Relaxed structures from a DFT study of Zr on Cu's site at the 1/2⟨110⟩ 60° dislocation in Cu (Fm-3m)

They can include metastable forms and reference structures, such as a clean host or a free molecule. Learned potentials proposed many of the starting structures, and made any amorphous part.

The defect in the dipole's cell (Cu629Zr), relaxed in PBEsol with the first 423 atoms held:
630
Lattice="38.3183 0 -0.6299 1.134 24.7042 0.6525 0 0 7.559" pbc="T T T"
Cu 37.302 9.267 -0.253
Cu 34.447 11.239 -0.177
Cu 25.798 4.902 -0.086
Cu 21.376 4.965 -0.121
Cu 16.905 5.121 -0.135
Cu 22.924 6.986 -0.073
Cu 27.272 6.958 -0.053
Cu 31.613 7.018 -0.056
Cu 18.603 7.118 -0.092
Cu 35.933 7.139 -0.117
Cu 33.022 9.123 -0.106
Cu 36.321 1.027 0.007
Cu 33.232 2.956 -0.027
Cu 37.722 3.107 0.033
Cu 30.205 4.933 -0.049
Cu 34.618 5.036 -0.019
Cu 24.434 9.028 -0.037
Cu 28.729 9.04 -0.048
Cu 20.152 9.137 -0.045
Cu 1.882 7.311 0.271
Cu 36.044 23.65 0.636
Cu 2.519 1.179 0.718
Cu 0.779 5.183 0.729
Cu 37.773 19.651 0.664
Cu 39.147 21.733 0.676
Cu 3.948 3.23 0.837
Cu 36.519 17.538 0.844
Cu 7.054 1.239 0.867
Cu 38.01 13.446 0.908
Cu 16.083 1.089 0.986
Cu 11.574 1.232 0.953
Cu 8.514 3.272 1.002
Cu 5.376 5.264 1.049
Cu 36.582 11.314 0.997
Cu 17.604 3.058 1.067
Cu 13.071 3.241 1.051
Cu 19.151 5.034 1.129
Cu 14.624 5.216 1.125
Cu 9.965 5.306 1.124
Cu 38.073 7.225 1.056
Cu 35.164 9.186 1.094
Cu 34.068 0.947 1.237
Cu 23.59 4.921 1.154
Cu 28.002 4.907 1.194
Cu 32.408 4.977 1.225
Cu 20.756 7.04 1.176
Cu 25.098 6.959 1.198
Cu 29.444 6.98 1.209
Cu 33.777 7.071 1.185
Cu 16.478 7.215 1.163
Cu 8.213 7.37 1.197
Cu 12.332 7.409 1.169
Cu 26.582 9.021 1.222
Cu 22.288 9.067 1.22
Cu 30.876 9.075 1.191
Cu 18.027 9.23 1.212
Cu 13.807 9.441 1.219
Cu 9.595 9.493 1.25
Cu 32.311 11.181 1.15
Cu 35.471 3.026 1.258
Cu 36.843 5.107 1.274
Cu 5.38 9.435 1.33
Cu 19.519 11.247 1.256
Cu 6.79 11.538 1.327
Cu 15.279 11.455 1.26
Cu 11.032 11.574 1.276
Cu 16.753 13.47 1.3
Cu 8.23 13.638 1.325
Cu 12.496 13.624 1.302
Cu 9.696 15.72 1.333
Cu 13.987 15.659 1.337
Cu 6.839 17.767 1.347
Cu 3.883 19.775 1.335
Cu 2.234 23.81 1.326
Cu 4.005 7.338 1.35
Cu 2.533 11.462 1.442
Cu 3.964 13.57 1.393
Cu 1.111 15.571 1.445
Cu 5.401 15.675 1.358
Cu 2.503 17.683 1.365
Cu 15.524 17.684 1.382
Cu 11.186 17.778 1.36
Cu 8.288 19.837 1.367
Cu 12.703 19.811 1.406
Cu 5.296 21.849 1.355
Cu 9.753 21.882 1.421
Cu 6.732 23.905 1.412
Cu 1.119 9.351 1.524
Cu 14.21 21.822 1.469
Cu 15.713 23.815 1.548
Cu 11.227 23.913 1.505
Cu 0.26 1.11 1.93
Cu 36.899 21.653 1.904
Cu 38.3 23.733 1.927
Cu 1.669 3.186 1.986
Cu 38.663 17.619 2.031
Cu 4.785 1.219 2.052
Cu 9.318 1.248 2.18
Cu 13.827 1.177 2.232
Cu 6.231 3.251 2.2
Cu 3.078 5.236 2.17
Cu 38.716 11.397 2.162
Cu 37.29 15.494 2.156
Cu 15.343 3.156 2.32
Cu 10.794 3.279 2.294
Cu 37.302 9.267 2.267
Cu 34.447 11.239 2.343
Cu 35.876 13.363 2.262
Cu 25.798 4.902 2.434
Cu 21.376 4.965 2.399
Cu 16.905 5.121 2.384
Cu 7.662 5.286 2.365
Cu 12.299 5.29 2.387
Cu 22.924 6.986 2.447
Cu 18.603 7.118 2.427
Cu 35.933 7.139 2.403
Cu 14.389 7.326 2.424
Cu 10.282 7.41 2.438
Cu 33.022 9.123 2.414
Cu 36.321 1.027 2.526
Cu 33.232 2.956 2.492
Cu 30.205 4.933 2.47
Cu 34.618 5.036 2.501
Cu 27.272 6.958 2.466
Cu 31.613 7.018 2.463
Cu 6.117 7.343 2.503
Cu 24.434 9.028 2.483
Cu 28.729 9.04 2.472
Cu 20.152 9.137 2.475
Cu 15.915 9.339 2.473
Cu 7.49 9.461 2.54
Cu 11.7 9.499 2.49
Cu 17.398 11.351 2.517
Cu 13.156 11.537 2.525
Cu 37.722 3.107 2.552
Cu 4.665 11.505 2.634
Cu 8.911 11.566 2.556
Cu 6.098 13.609 2.611
Cu 10.362 13.648 2.569
Cu 14.627 13.561 2.56
Cu 16.121 15.583 2.602
Cu 7.548 15.706 2.6
Cu 11.843 15.705 2.593
Cu 4.669 17.732 2.61
Cu 13.359 17.744 2.632
Cu 9.011 17.784 2.611
Cu 1.675 19.72 2.579
Cu 6.086 19.815 2.609
Cu 10.493 19.836 2.647
Cu 3.066 21.799 2.589
Cu 7.524 21.876 2.647
Cu 4.482 23.87 2.623
Cu 3.256 9.406 2.669
Cu 1.828 13.517 2.715
Cu 3.254 15.63 2.651
Cu 14.919 19.76 2.68
Cu 16.449 21.751 2.742
Cu 11.98 21.866 2.709
Cu 8.982 23.918 2.724
Cu 1.882 7.311 2.79
Cu 13.468 23.881 2.791
Cu 2.519 1.179 3.238
Cu 0.779 5.183 3.249
Cu 37.773 19.651 3.183
Cu 39.147 21.733 3.195
Cu 36.044 23.65 3.156
Cu 7.054 1.239 3.387
Cu 3.948 3.23 3.357
Cu 38.01 13.446 3.427
Cu 36.519 17.538 3.364
Cu 16.083 1.089 3.505
Cu 11.574 1.232 3.472
Cu 8.514 3.272 3.521
Cu 36.582 11.314 3.517
Cu 17.604 3.058 3.587
Cu 13.071 3.241 3.571
Cu 19.151 5.034 3.649
Cu 14.624 5.216 3.644
Cu 5.376 5.264 3.569
Cu 9.965 5.306 3.644
Cu 38.073 7.225 3.576
Cu 35.164 9.186 3.614
Cu 23.59 4.921 3.674
Cu 28.002 4.907 3.713
Cu 32.408 4.977 3.744
Cu 20.756 7.04 3.696
Cu 25.098 6.959 3.718
Cu 29.444 6.98 3.729
Cu 33.777 7.071 3.705
Cu 16.478 7.215 3.683
Cu 8.213 7.37 3.717
Cu 12.332 7.409 3.689
Cu 26.582 9.021 3.741
Cu 22.288 9.067 3.739
Cu 30.876 9.075 3.711
Cu 18.027 9.23 3.732
Cu 13.807 9.441 3.739
Cu 32.311 11.181 3.669
Cu 34.068 0.947 3.757
Cu 35.471 3.026 3.777
Cu 36.843 5.107 3.793
Cu 5.38 9.435 3.849
Cu 9.595 9.493 3.769
Cu 19.519 11.247 3.776
Cu 6.79 11.538 3.847
Cu 15.279 11.455 3.779
Cu 11.032 11.574 3.796
Cu 16.753 13.47 3.819
Cu 8.23 13.638 3.844
Cu 12.496 13.624 3.822
Cu 2.234 23.81 3.846
Cu 4.005 7.338 3.87
Cu 3.964 13.57 3.913
Cu 5.401 15.675 3.878
Cu 9.696 15.72 3.853
Cu 13.987 15.659 3.857
Cu 2.503 17.683 3.885
Cu 15.524 17.684 3.902
Cu 6.839 17.767 3.866
Cu 11.186 17.778 3.88
Cu 3.883 19.775 3.854
Cu 8.288 19.837 3.887
Cu 12.703 19.811 3.925
Cu 5.296 21.849 3.875
Cu 9.753 21.882 3.941
Cu 6.732 23.905 3.932
Cu 1.119 9.351 4.043
Cu 2.533 11.462 3.961
Cu 1.111 15.571 3.965
Cu 14.21 21.822 3.989
Cu 11.227 23.913 4.024
Cu 15.713 23.815 4.068
Cu 0.26 1.11 4.449
Cu 36.899 21.653 4.424
Cu 38.3 23.733 4.447
Cu 1.669 3.186 4.505
Cu 38.663 17.619 4.55
Cu 4.785 1.219 4.571
Cu 9.318 1.248 4.7
Cu 6.231 3.251 4.719
Cu 3.078 5.236 4.69
Cu 38.716 11.397 4.681
Cu 37.29 15.494 4.676
Cu 13.827 1.177 4.751
Cu 15.343 3.156 4.84
Cu 10.794 3.279 4.814
Cu 37.302 9.267 4.786
Cu 35.876 13.363 4.781
Cu 21.376 4.965 4.919
Cu 16.905 5.121 4.904
Cu 7.662 5.286 4.885
Cu 12.299 5.29 4.907
Cu 18.603 7.118 4.947
Cu 35.933 7.139 4.922
Cu 14.389 7.326 4.943
Cu 33.022 9.123 4.934
Cu 34.447 11.239 4.862
Cu 36.321 1.027 5.046
Cu 33.232 2.956 5.012
Cu 25.798 4.902 4.953
Cu 30.205 4.933 4.99
Cu 34.618 5.036 5.02
Cu 22.924 6.986 4.966
Cu 27.272 6.958 4.986
Cu 31.613 7.018 4.983
Cu 6.117 7.343 5.022
Cu 10.282 7.41 4.958
Cu 24.434 9.028 5.003
Cu 28.729 9.04 4.992
Cu 20.152 9.137 4.994
Cu 15.915 9.339 4.992
Cu 11.7 9.499 5.01
Cu 17.398 11.351 5.037
Cu 13.156 11.537 5.045
Cu 37.722 3.107 5.072
Cu 7.49 9.461 5.06
Cu 8.911 11.566 5.076
Cu 6.098 13.609 5.131
Cu 10.362 13.648 5.089
Cu 14.627 13.561 5.08
Cu 16.121 15.583 5.122
Cu 7.548 15.706 5.12
Cu 11.843 15.705 5.113
Cu 4.669 17.732 5.129
Cu 9.011 17.784 5.13
Cu 1.675 19.72 5.099
Cu 6.086 19.815 5.129
Cu 3.066 21.799 5.109
Cu 4.482 23.87 5.142
Cu 3.256 9.406 5.188
Cu 4.665 11.505 5.153
Cu 1.828 13.517 5.234
Cu 3.254 15.63 5.17
Cu 13.359 17.744 5.151
Cu 10.493 19.836 5.167
Cu 14.919 19.76 5.199
Cu 7.524 21.876 5.167
Cu 11.98 21.866 5.229
Cu 8.982 23.918 5.244
Cu 1.882 7.311 5.31
Cu 16.449 21.751 5.262
Cu 13.468 23.881 5.311
Cu 37.773 19.651 5.703
Cu 39.147 21.733 5.715
Cu 36.044 23.65 5.675
Cu 2.519 1.179 5.758
Cu 0.779 5.183 5.768
Cu 7.054 1.239 5.907
Cu 3.948 3.23 5.877
Cu 38.01 13.446 5.947
Cu 36.519 17.538 5.883
Cu 16.083 1.089 6.025
Cu 11.574 1.232 5.992
Cu 8.514 3.272 6.041
Cu 36.582 11.314 6.036
Cu 17.604 3.058 6.107
Cu 13.071 3.241 6.09
Cu 5.376 5.264 6.088
Cu 38.073 7.225 6.096
Cu 35.164 9.186 6.133
Cu 23.59 4.921 6.194
Cu 28.002 4.907 6.233
Cu 19.151 5.034 6.168
Cu 14.624 5.216 6.164
Cu 9.965 5.306 6.164
Cu 20.756 7.04 6.215
Cu 25.098 6.959 6.237
Cu 29.444 6.98 6.249
Cu 33.777 7.071 6.224
Cu 16.478 7.215 6.202
Cu 8.213 7.37 6.236
Cu 12.332 7.409 6.209
Cu 30.876 9.075 6.231
Cu 32.311 11.181 6.189
Cu 34.068 0.947 6.277
Cu 35.471 3.026 6.297
Cu 32.408 4.977 6.264
Cu 36.843 5.107 6.313
Cu 26.582 9.021 6.261
Cu 22.288 9.067 6.259
Cu 18.027 9.23 6.251
Cu 13.807 9.441 6.258
Cu 9.595 9.493 6.289
Cu 19.519 11.247 6.296
Cu 15.279 11.455 6.299
Cu 11.032 11.574 6.316
Cu 16.753 13.47 6.339
Cu 12.496 13.624 6.342
Cu 4.005 7.338 6.389
Cu 5.38 9.435 6.369
Cu 6.79 11.538 6.367
Cu 3.964 13.57 6.433
Cu 8.23 13.638 6.364
Cu 5.401 15.675 6.397
Cu 9.696 15.72 6.373
Cu 13.987 15.659 6.377
Cu 2.503 17.683 6.404
Cu 15.524 17.684 6.422
Cu 6.839 17.767 6.386
Cu 11.186 17.778 6.4
Cu 3.883 19.775 6.374
Cu 8.288 19.837 6.406
Cu 12.703 19.811 6.445
Cu 5.296 21.849 6.395
Cu 2.234 23.81 6.365
Cu 2.533 11.462 6.481
Cu 1.111 15.571 6.484
Cu 14.21 21.822 6.509
Cu 9.753 21.882 6.461
Cu 6.732 23.905 6.452
Cu 11.227 23.913 6.544
Cu 1.119 9.351 6.563
Cu 15.713 23.815 6.588
Cu 36.899 21.653 6.944
Cu 0.26 1.11 6.969
Cu 1.669 3.186 7.025
Cu 38.3 23.733 6.966
Cu 4.785 1.219 7.091
Cu 38.663 17.619 7.07
Cu 9.318 1.248 7.22
Cu 6.231 3.251 7.239
Cu 3.078 5.236 7.209
Cu 38.716 11.397 7.201
Cu 37.29 15.494 7.196
Cu 13.827 1.177 7.271
Cu 10.794 3.279 7.334
Cu 35.876 13.363 7.301
Cu 15.343 3.156 7.359
Cu 7.662 5.286 7.405
Cu 12.299 5.29 7.426
Cu 6.117 7.343 7.542
Cu 14.389 7.326 7.463
Cu 10.282 7.41 7.478
Cu 15.915 9.339 7.512
Cu 11.7 9.499 7.53
Cu 7.49 9.461 7.58
Cu 17.398 11.351 7.556
Cu 13.156 11.537 7.565
Cu 8.911 11.566 7.595
Cu 10.362 13.648 7.61
Cu 14.627 13.561 7.599
Cu 16.121 15.583 7.641
Cu 7.548 15.706 7.64
Cu 11.843 15.705 7.633
Cu 4.669 17.732 7.649
Cu 1.675 19.72 7.619
Cu 6.086 19.815 7.648
Cu 3.066 21.799 7.628
Cu 3.256 9.406 7.708
Cu 4.665 11.505 7.673
Cu 6.098 13.609 7.651
Cu 3.254 15.63 7.69
Cu 13.359 17.744 7.671
Cu 9.011 17.784 7.651
Cu 10.493 19.836 7.686
Cu 14.919 19.76 7.72
Cu 7.524 21.876 7.688
Cu 11.98 21.866 7.75
Cu 4.482 23.87 7.662
Cu 1.828 13.517 7.754
Cu 16.449 21.751 7.781
Cu 8.982 23.918 7.763
Cu 13.468 23.881 7.83
Cu 18.332 1.001 -0.264
Cu 22.823 0.864 -0.229
Cu 19.847 2.978 -0.185
Cu 27.318 0.823 -0.148
Cu 31.819 0.887 -0.053
Cu 24.317 2.873 -0.143
Cu 28.771 2.869 -0.08
Cu 30.18 11.136 -0.064
Cu 31.614 13.24 -0.093
Cu 25.911 11.072 -0.016
Cu 21.641 11.163 -0.004
Cu 27.372 13.133 -0.006
Cu 23.109 13.186 0.028
Cu 28.797 15.257 0.008
Cu 30.18 17.39 0.02
Cu 24.569 15.193 0.058
Cu 20.366 15.392 0.083
Cu 26.032 17.154 0.14
Cu 21.912 17.415 0.126
Cu 23.842 19.463 0.201
Cu 28.72 19.465 0.22
Cu 25.445 21.511 0.31
Cu 22.452 23.57 0.325
Cu 33.253 19.518 0.45
Cu 30.097 21.508 0.401
Cu 26.977 23.499 0.4
Cu 31.524 23.537 0.537
Cu 34.642 21.576 0.596
Cu 20.577 0.924 1.008
Cu 35.159 15.407 1.001
Cu 25.069 0.823 1.068
Cu 22.082 2.92 1.087
Cu 26.544 2.855 1.147
Cu 33.745 13.29 1.092
Cu 29.559 0.835 1.163
Cu 30.998 2.899 1.209
Cu 28.051 11.085 1.224
Cu 29.491 13.197 1.221
Cu 30.904 15.307 1.205
Cu 32.279 17.402 1.155
Cu 23.772 11.102 1.252
Cu 25.239 13.133 1.275
Cu 20.992 13.274 1.295
Cu 26.704 15.152 1.312
Cu 22.472 15.297 1.334
Cu 18.25 15.488 1.344
Cu 28.081 17.378 1.334
Cu 23.977 17.325 1.376
Cu 19.81 17.508 1.393
Cu 21.582 19.522 1.443
Cu 17.126 19.684 1.428
Cu 26.252 19.394 1.483
Cu 23.169 21.517 1.514
Cu 18.68 21.668 1.491
Cu 30.964 19.484 1.552
Cu 27.746 21.434 1.567
Cu 24.695 23.534 1.624
Cu 20.201 23.646 1.572
Cu 29.227 23.485 1.72
Cu 32.363 21.52 1.766
Cu 35.539 19.577 1.857
Cu 33.782 23.579 1.857
Cu 34.398 17.447 2.234
Cu 22.812 0.887 2.285
Cu 18.332 1.002 2.257
Cu 19.848 2.979 2.335
Cu 27.31 0.81 2.371
Cu 24.318 2.871 2.376
Cu 28.769 2.864 2.439
Cu 31.614 13.242 2.425
Cu 33.028 15.342 2.375
Cu 31.811 0.88 2.466
Cu 25.911 11.076 2.503
Cu 30.181 11.132 2.456
Cu 21.642 11.164 2.515
Cu 27.379 13.121 2.515
Cu 23.112 13.19 2.548
Cu 28.797 15.283 2.521
Cu 30.17 17.4 2.544
Cu 18.874 13.368 2.559
Cu 24.579 15.213 2.578
Cu 20.365 15.39 2.602
Cu 26.028 17.239 2.617
Cu 21.913 17.416 2.648
Cu 17.678 17.598 2.649
Cu 23.889 19.452 2.687
Cu 28.641 19.45 2.725
Cu 19.338 19.602 2.694
Cu 25.446 21.458 2.791
Cu 20.917 21.586 2.759
Cu 22.444 23.577 2.844
Cu 17.955 23.733 2.822
Cu 30.052 21.479 2.92
Cu 26.963 23.468 2.92
Cu 33.27 19.517 2.966
Cu 34.643 21.577 3.115
Cu 31.504 23.521 3.055
Cu 20.577 0.923 3.53
Cu 35.159 15.407 3.52
Cu 25.069 0.827 3.586
Cu 22.084 2.917 3.613
Cu 33.745 13.291 3.612
Cu 29.557 0.833 3.681
Cu 26.544 2.856 3.665
Cu 30.997 2.9 3.727
Cu 28.051 11.085 3.748
Cu 29.492 13.198 3.734
Cu 30.907 15.306 3.722
Cu 32.286 17.397 3.67
Cu 23.772 11.102 3.772
Cu 25.24 13.135 3.794
Cu 20.993 13.274 3.815
Cu 26.703 15.166 3.8
Cu 22.473 15.298 3.853
Cu 18.25 15.488 3.864
Cu 23.977 17.328 3.899
Cu 28.083 17.371 3.866
Cu 19.811 17.508 3.91
Cu 26.235 19.37 3.885
Cu 21.583 19.521 3.945
Cu 30.984 19.479 4.049
Cu 17.127 19.684 3.952
Cu 23.166 21.524 4.016
Cu 18.679 21.668 4.013
Cu 27.727 21.411 4.119
Cu 20.201 23.646 4.093
Cu 24.685 23.558 4.109
Cu 29.22 23.479 4.238
Cu 32.371 21.52 4.281
Cu 35.536 19.578 4.379
Cu 33.786 23.58 4.375
Cu 22.822 0.867 4.81
Cu 18.332 1 4.776
Cu 34.399 17.447 4.756
Cu 27.312 0.821 4.888
Cu 24.317 2.874 4.896
Cu 19.848 2.977 4.855
Cu 31.614 13.241 4.946
Cu 33.028 15.34 4.896
Cu 31.82 0.886 4.984
Cu 28.77 2.868 4.958
Cu 25.911 11.073 5.022
Cu 30.18 11.136 4.975
Cu 21.642 11.163 5.035
Cu 27.372 13.136 5.03
Cu 28.798 15.257 5.033
Cu 23.109 13.187 5.068
Cu 18.875 13.369 5.079
Cu 24.57 15.197 5.097
Cu 20.366 15.391 5.121
Cu 26.034 17.172 5.098
Cu 30.188 17.383 5.056
Cu 21.911 17.416 5.17
Cu 17.679 17.597 5.168
Cu 28.746 19.447 5.235
Cu 23.839 19.467 5.178
Cu 19.355 19.602 5.214
Cu 25.419 21.541 5.263
Cu 20.925 21.584 5.28
Cu 17.957 23.732 5.342
Cu 30.106 21.501 5.433
Cu 26.967 23.498 5.437
Cu 22.451 23.569 5.369
Cu 33.259 19.517 5.487
Cu 34.643 21.577 5.634
Cu 31.529 23.535 5.571
Cu 20.578 0.923 6.049
Cu 35.16 15.407 6.041
Cu 25.069 0.832 6.107
Cu 22.085 2.912 6.13
Cu 33.744 13.291 6.132
Cu 29.583 0.86 6.202
Cu 26.544 2.858 6.186
Cu 31.005 2.909 6.248
Cu 30.901 15.303 6.246
Cu 32.286 17.397 6.193
Cu 23.773 11.102 6.291
Cu 28.049 11.09 6.265
Cu 25.24 13.131 6.314
Cu 29.489 13.196 6.257
Cu 20.99 13.272 6.335
Cu 26.698 15.167 6.335
Cu 22.471 15.299 6.373
Cu 18.251 15.488 6.384
Cu 23.999 17.345 6.416
Cu 28.106 17.316 6.371
Cu 19.809 17.508 6.431
Zr 26.288 19.404 6.463
Cu 21.598 19.522 6.474
Cu 17.131 19.684 6.469
Cu 23.196 21.508 6.547
Cu 18.679 21.669 6.532
Cu 30.979 19.482 6.585
Cu 27.863 21.537 6.625
Cu 20.204 23.645 6.612
Cu 24.705 23.531 6.652
Cu 32.375 21.525 6.804
Cu 29.285 23.543 6.761
Cu 35.532 19.578 6.899
Cu 33.788 23.582 6.896
Cu 34.399 17.447 7.277
Cu 33.027 15.341 7.415
Cu 18.875 13.369 7.599
Cu 17.679 17.598 7.689
Cu 19.354 19.602 7.733
Cu 20.927 21.584 7.796
Cu 17.957 23.732 7.862
